Relaxed structures from a DFT study of CH3C(O)CHC(CH2)O adsorbed on Al/Ir-terminated IrAl(110)

They can include metastable forms and reference structures, such as a clean host or a free molecule. Learned potentials proposed many of the starting structures, and made any amorphous part.

A slab (Al32C5H6Ir32O2), relaxed in rev-vdW-DF2 with the first 32 atoms held:
77
Lattice="10.4141 0 0 -3.4714 9.8185 0 0 0 25" pbc="T T F"
Ir 0.868 1.227 6
Al 3.471 1.227 6
Ir 6.075 1.227 6
Al 8.678 1.227 6
Al 0 3.682 6
Ir 2.603 3.682 6
Al 5.207 3.682 6
Ir 7.81 3.682 6
Ir -0.868 6.136 6
Al 1.736 6.136 6
Ir 4.339 6.136 6
Al 6.943 6.136 6
Al -1.736 8.591 6
Ir 0.868 8.591 6
Al 3.471 8.591 6
Ir 6.075 8.591 6
Al 0 0 8.126
Ir 2.603 0 8.126
Al 5.207 0 8.126
Ir 7.81 0 8.126
Ir -0.868 2.455 8.126
Al 1.736 2.455 8.126
Ir 4.339 2.455 8.126
Al 6.943 2.455 8.126
Al -1.736 4.909 8.126
Ir 0.868 4.909 8.126
Al 3.471 4.909 8.126
Ir 6.075 4.909 8.126
Ir -2.603 7.364 8.126
Al 0 7.364 8.126
Ir 2.603 7.364 8.126
Al 5.207 7.364 8.126
Ir 0.899 1.214 10.222
Ir 6.039 1.239 10.233
Al 8.679 1.23 10.227
Ir 2.632 3.661 10.206
Ir 7.807 3.688 10.188
Ir -0.872 6.138 10.189
Al 1.738 6.136 10.226
Ir 4.35 6.134 10.188
Al 6.945 6.135 10.25
Ir 0.845 8.616 10.225
Ir 6.079 8.58 10.184
Al 3.467 1.228 10.344
Al 0.017 3.677 10.275
Al 5.212 3.693 10.298
Al -1.74 8.577 10.292
Al 3.463 8.595 10.272
Ir 7.863 0.022 12.235
Ir 9.518 2.434 12.237
Ir 0.892 4.957 12.243
Ir 2.595 7.308 12.242
Ir 6.116 4.956 12.278
Ir 7.786 7.308 12.279
Ir 4.301 2.51 12.401
Al 6.934 2.474 12.444
Ir -0.873 9.814 12.388
Al 6.953 9.782 12.412
Al -1.697 4.892 12.52
Al 3.492 4.918 12.49
Al -0.018 7.366 12.476
Al 5.182 7.376 12.522
Al 1.67 2.572 12.745
Al 1.874 9.698 12.699
O 5.263 0.219 14.503
C 4.21 1.024 14.546
C 2.911 0.315 14.591
O 1.443 2.21 14.579
C 4.397 2.438 14.63
C 1.672 0.969 14.884
H 5.387 2.731 14.987
H 3.579 3.027 15.047
H -0.454 9.147 15.053
H 10.026 0.508 15.291
C 0.615 0.27 15.681
H -2.706 9.002 15.718
H 0.657 0.673 16.709

A slab (Al32C5H6Ir32O2), relaxed in rev-vdW-DF2 with the first 32 atoms held:
77
Lattice="10.4141 0 0 -3.4714 9.8185 0 0 0 25" pbc="T T F"
Ir 0.868 1.227 6
Al 3.471 1.227 6
Ir 6.075 1.227 6
Al 8.678 1.227 6
Al 0 3.682 6
Ir 2.603 3.682 6
Al 5.207 3.682 6
Ir 7.81 3.682 6
Ir -0.868 6.136 6
Al 1.736 6.136 6
Ir 4.339 6.136 6
Al 6.943 6.136 6
Al -1.736 8.591 6
Ir 0.868 8.591 6
Al 3.471 8.591 6
Ir 6.075 8.591 6
Al 0 0 8.126
Ir 2.603 0 8.126
Al 5.207 0 8.126
Ir 7.81 0 8.126
Ir -0.868 2.455 8.126
Al 1.736 2.455 8.126
Ir 4.339 2.455 8.126
Al 6.943 2.455 8.126
Al -1.736 4.909 8.126
Ir 0.868 4.909 8.126
Al 3.471 4.909 8.126
Ir 6.075 4.909 8.126
Ir -2.603 7.364 8.126
Al 0 7.364 8.126
Ir 2.603 7.364 8.126
Al 5.207 7.364 8.126
Ir 0.898 1.213 10.193
Ir 6.067 1.23 10.197
Al -0.013 3.681 10.241
Ir 2.609 3.679 10.187
Al 5.205 3.678 10.247
Ir 7.807 3.69 10.199
Ir 4.34 6.134 10.182
Ir 0.834 8.607 10.229
Al 3.47 8.6 10.238
Ir 6.095 8.572 10.194
Al 3.479 1.239 10.3
Al 8.677 1.231 10.268
Al 1.729 6.142 10.269
Al 6.946 6.122 10.304
Ir -0.891 6.16 10.252
Al -1.734 8.584 10.321
Ir 0.853 4.857 12.237
Ir 2.647 7.397 12.242
Ir -0.875 2.492 12.255
Ir 4.364 2.499 12.284
Ir 6.034 4.859 12.26
Ir 4.307 9.811 12.262
Ir 2.547 0.018 12.391
Al 10.336 0.064 12.407
Ir 7.711 7.416 12.385
Al 5.182 0.026 12.476
Al 6.965 2.445 12.534
Al 1.748 2.452 12.487
Al 3.44 4.929 12.509
Al 5.182 7.347 12.476
Al 0.138 7.285 12.63
Al 8.659 4.908 12.767
O -0.143 7.316 14.457
C -1.23 8.051 14.516
C -2.549 7.406 14.617
C -1.091 9.502 14.555
O 8.407 5.066 14.67
H 1.511 0.209 14.969
H -0.161 9.809 15.046
H 7.118 8.067 15.071
C 7.817 6.059 15.181
H 5.937 5.926 16.128
C 7.001 5.83 16.412
H 7.169 4.821 16.804
H 7.2 6.593 17.179

A slab (Al32C5H6Ir32O2), relaxed in rev-vdW-DF2 with the first 32 atoms held:
77
Lattice="10.4141 0 0 -3.4714 9.8185 0 0 0 25" pbc="T T F"
Ir 0.868 1.227 6
Al 3.471 1.227 6
Ir 6.075 1.227 6
Al 8.678 1.227 6
Al 0 3.682 6
Ir 2.603 3.682 6
Al 5.207 3.682 6
Ir 7.81 3.682 6
Ir -0.868 6.136 6
Al 1.736 6.136 6
Ir 4.339 6.136 6
Al 6.943 6.136 6
Al -1.736 8.591 6
Ir 0.868 8.591 6
Al 3.471 8.591 6
Ir 6.075 8.591 6
Al 0 0 8.126
Ir 2.603 0 8.126
Al 5.207 0 8.126
Ir 7.81 0 8.126
Ir -0.868 2.455 8.126
Al 1.736 2.455 8.126
Ir 4.339 2.455 8.126
Al 6.943 2.455 8.126
Al -1.736 4.909 8.126
Ir 0.868 4.909 8.126
Al 3.471 4.909 8.126
Ir 6.075 4.909 8.126
Ir -2.603 7.364 8.126
Al 0 7.364 8.126
Ir 2.603 7.364 8.126
Al 5.207 7.364 8.126
Ir 0.873 1.221 10.197
Al 3.469 1.224 10.247
Ir 6.073 1.227 10.182
Al 8.687 1.229 10.238
Ir 2.612 3.681 10.199
Ir 7.786 3.695 10.194
Al 1.74 6.124 10.241
Ir -0.892 6.16 10.193
Ir 0.863 8.595 10.187
Ir 6.101 8.564 10.229
Al 0.004 3.681 10.268
Al 5.192 3.68 10.304
Ir 4.369 6.123 10.252
Al 6.935 6.136 10.321
Al -1.727 8.602 10.3
Al 3.479 8.586 10.27
Ir 7.828 0.052 12.242
Ir 2.56 7.332 12.237
Ir 2.637 0.038 12.284
Ir 4.306 2.399 12.26
Ir 9.55 2.422 12.262
Ir 0.905 4.914 12.255
Ir 6.156 4.832 12.385
Al -1.649 4.856 12.407
Ir -2.568 7.316 12.39
Al 6.935 2.425 12.476
Al 1.72 2.472 12.533
Al -0.006 7.374 12.487
Al -3.438 9.803 12.476
Al 1.765 9.795 12.509
Al 5.087 7.468 12.632
Al 3.477 4.891 12.767
C 6.267 6.431 14.516
O 5.212 7.213 14.459
C 6.096 4.973 14.617
C 7.59 7.044 14.554
O 3.709 4.706 14.67
H -2.041 6.397 14.967
H 7.571 8.022 15.046
H 6.968 4.487 15.07
C 4.841 4.483 15.184
H 5.323 2.665 16.139
C 4.895 3.645 16.419
H 3.889 3.484 16.82
H 5.56 4.082 17.177

A slab (Al32C5H6Ir32O2), relaxed in rev-vdW-DF2 with the first 32 atoms held:
77
Lattice="10.4141 0 0 -3.4714 9.8185 0 0 0 25" pbc="T T F"
Ir 0.868 1.227 6
Al 3.471 1.227 6
Ir 6.075 1.227 6
Al 8.678 1.227 6
Al 0 3.682 6
Ir 2.603 3.682 6
Al 5.207 3.682 6
Ir 7.81 3.682 6
Ir -0.868 6.136 6
Al 1.736 6.136 6
Ir 4.339 6.136 6
Al 6.943 6.136 6
Al -1.736 8.591 6
Ir 0.868 8.591 6
Al 3.471 8.591 6
Ir 6.075 8.591 6
Al 0 0 8.126
Ir 2.603 0 8.126
Al 5.207 0 8.126
Ir 7.81 0 8.126
Ir -0.868 2.455 8.126
Al 1.736 2.455 8.126
Ir 4.339 2.455 8.126
Al 6.943 2.455 8.126
Al -1.736 4.909 8.126
Ir 0.868 4.909 8.126
Al 3.471 4.909 8.126
Ir 6.075 4.909 8.126
Ir -2.603 7.364 8.126
Al 0 7.364 8.126
Ir 2.603 7.364 8.126
Al 5.207 7.364 8.126
Ir 0.872 1.224 10.193
Ir 6.05 1.25 10.226
Al -0.004 3.682 10.248
Ir 2.627 3.651 10.2
Ir 7.783 3.7 10.21
Ir -0.863 6.137 10.192
Ir 4.354 6.125 10.192
Al -1.735 8.593 10.243
Ir 0.87 8.588 10.196
Ir 6.076 8.592 10.194
Al 3.465 1.205 10.29
Al 8.665 1.236 10.288
Al 5.215 3.668 10.307
Al 1.739 6.138 10.272
Al 6.934 6.155 10.286
Al 3.483 8.592 10.265
Ir -2.573 7.398 12.246
Ir -0.836 2.477 12.267
Ir 0.865 4.887 12.263
Ir 6.088 4.89 12.34
Ir 2.659 7.369 12.273
Ir -0.891 9.76 12.275
Ir 4.348 9.784 12.282
Ir 4.303 2.431 12.397
Al 3.435 4.945 12.353
Al 1.743 9.804 12.448
Al 10.395 0.009 12.512
Al 1.732 2.428 12.477
Al -1.728 4.908 12.456
Al 0.044 7.34 12.514
Al 7.097 2.401 12.862
Al 5.227 7.405 12.943
C 5.255 4.669 14.428
C 4.258 2.39 14.65
O 6.635 2.656 14.632
C 5.43 3.202 14.571
H 4.199 4.966 14.551
O 5.674 6.96 14.715
C 6.119 5.735 14.852
H 4.408 1.378 15.03
H 3.343 2.871 15.008
H 8.117 6.298 15.383
H 7.762 4.532 15.584
C 7.362 5.549 15.66
H 7.083 5.742 16.712
